Relaxed structures: RaAgSF

A uniaxial stress strained RaAgSF along [001]. Positive strain is tensile. Indices refer to the conventional cell of the ordered crystal (P4/nmm). The atoms and the rest of the lattice relaxed, so that the only stress is the imposed one.

RaAgSF (P4/nmm), relaxed in PBEsol (VASP):
{"group": "P4/nmm", "origin": 2, "cell": {"a": 4.274, "c": 9.367}, "sites": [["Ag", "2a", 0.25, 0.75, 0], ["F", "2b", 0.25, 0.75, 0.5], ["Ra", "2c", 0.25, 0.25, 0.6735], ["S", "2c", 0.25, 0.25, 0.1661]]}

RaAgSF (P4/nmm), -1.5% uniaxial strain along [001], relaxed in HSE06 (VASP):
{"group": "P4/nmm", "origin": 2, "cell": {"a": 4.362, "c": 9.405}, "sites": [["Ag", "2a", 0.25, 0.75, 0], ["F", "2b", 0.25, 0.75, 0.5], ["Ra", "2c", 0.25, 0.25, 0.6711], ["S", "2c", 0.25, 0.25, 0.1669]]}

RaAgSF (P4/nmm), -1.5% uniaxial strain along [001], relaxed in PBEsol (VASP):
{"group": "P4/nmm", "origin": 2, "cell": {"a": 4.297, "c": 9.226}, "sites": [["Ag", "2a", 0.25, 0.75, 0], ["F", "2b", 0.25, 0.75, 0.5], ["Ra", "2c", 0.25, 0.25, 0.6738], ["S", "2c", 0.25, 0.25, 0.1663]]}

RaAgSF (P4/nmm), -1.5% uniaxial strain along [001], relaxed in r2SCAN (VASP):
{"group": "P4/nmm", "origin": 2, "cell": {"a": 4.357, "c": 9.388}, "sites": [["Ag", "2a", 0.25, 0.75, 0], ["F", "2b", 0.25, 0.75, 0.5], ["Ra", "2c", 0.25, 0.25, 0.6715], ["S", "2c", 0.25, 0.25, 0.1675]]}

RaAgSF (P4/nmm), +1.5% uniaxial strain along [001], relaxed in HSE06 (VASP):
{"group": "P4/nmm", "origin": 2, "cell": {"a": 4.319, "c": 9.692}, "sites": [["Ag", "2a", 0.25, 0.75, 0], ["F", "2b", 0.25, 0.75, 0.5], ["Ra", "2c", 0.25, 0.25, 0.6704], ["S", "2c", 0.25, 0.25, 0.1664]]}

RaAgSF (P4/nmm), +1.5% uniaxial strain along [001], relaxed in PBEsol (VASP):
{"group": "P4/nmm", "origin": 2, "cell": {"a": 4.253, "c": 9.507}, "sites": [["Ag", "2a", 0.25, 0.75, 0], ["F", "2b", 0.25, 0.75, 0.5], ["Ra", "2c", 0.25, 0.25, 0.6731], ["S", "2c", 0.25, 0.25, 0.1658]]}

RaAgSF (P4/nmm), +1.5% uniaxial strain along [001], relaxed in r2SCAN (VASP):
{"group": "P4/nmm", "origin": 2, "cell": {"a": 4.312, "c": 9.674}, "sites": [["Ag", "2a", 0.25, 0.75, 0], ["F", "2b", 0.25, 0.75, 0.5], ["Ra", "2c", 0.25, 0.25, 0.6708], ["S", "2c", 0.25, 0.25, 0.1671]]}

RaAgSF (P4/nmm), +3% uniaxial strain along [001], relaxed in HSE06 (VASP):
{"group": "P4/nmm", "origin": 2, "cell": {"a": 4.299, "c": 9.835}, "sites": [["Ag", "2a", 0.25, 0.75, 0], ["F", "2b", 0.25, 0.75, 0.5], ["Ra", "2c", 0.25, 0.25, 0.67], ["S", "2c", 0.25, 0.25, 0.1662]]}

RaAgSF (P4/nmm), +3% uniaxial strain along [001], relaxed in PBEsol (VASP):
{"group": "P4/nmm", "origin": 2, "cell": {"a": 4.232, "c": 9.648}, "sites": [["Ag", "2a", 0.25, 0.75, 0], ["F", "2b", 0.25, 0.75, 0.5], ["Ra", "2c", 0.25, 0.25, 0.6726], ["S", "2c", 0.25, 0.25, 0.1655]]}

RaAgSF (P4/nmm), +3% uniaxial strain along [001], relaxed in r2SCAN (VASP):
{"group": "P4/nmm", "origin": 2, "cell": {"a": 4.291, "c": 9.817}, "sites": [["Ag", "2a", 0.25, 0.75, 0], ["F", "2b", 0.25, 0.75, 0.5], ["Ra", "2c", 0.25, 0.25, 0.6704], ["S", "2c", 0.25, 0.25, 0.1668]]}

RaAgSF (P4/nmm), +3% uniaxial strain along [001], other dimensions held, relaxed in HSE06 (VASP):
{"group": "P4/nmm", "origin": 2, "cell": {"a": 4.34, "c": 9.835}, "sites": [["Ag", "2a", 0.25, 0.75, 0], ["F", "2b", 0.25, 0.75, 0.5], ["Ra", "2c", 0.25, 0.25, 0.6694], ["S", "2c", 0.25, 0.25, 0.1653]]}

RaAgSF (P4/nmm), +3% uniaxial strain along [001], other dimensions held, relaxed in PBEsol (VASP):
{"group": "P4/nmm", "origin": 2, "cell": {"a": 4.274, "c": 9.648}, "sites": [["Ag", "2a", 0.25, 0.75, 0], ["F", "2b", 0.25, 0.75, 0.5], ["Ra", "2c", 0.25, 0.25, 0.6721], ["S", "2c", 0.25, 0.25, 0.1644]]}

RaAgSF (P4/nmm), +3% uniaxial strain along [001], other dimensions held, relaxed in r2SCAN (VASP):
{"group": "P4/nmm", "origin": 2, "cell": {"a": 4.334, "c": 9.817}, "sites": [["Ag", "2a", 0.25, 0.75, 0], ["F", "2b", 0.25, 0.75, 0.5], ["Ra", "2c", 0.25, 0.25, 0.6699], ["S", "2c", 0.25, 0.25, 0.1659]]}
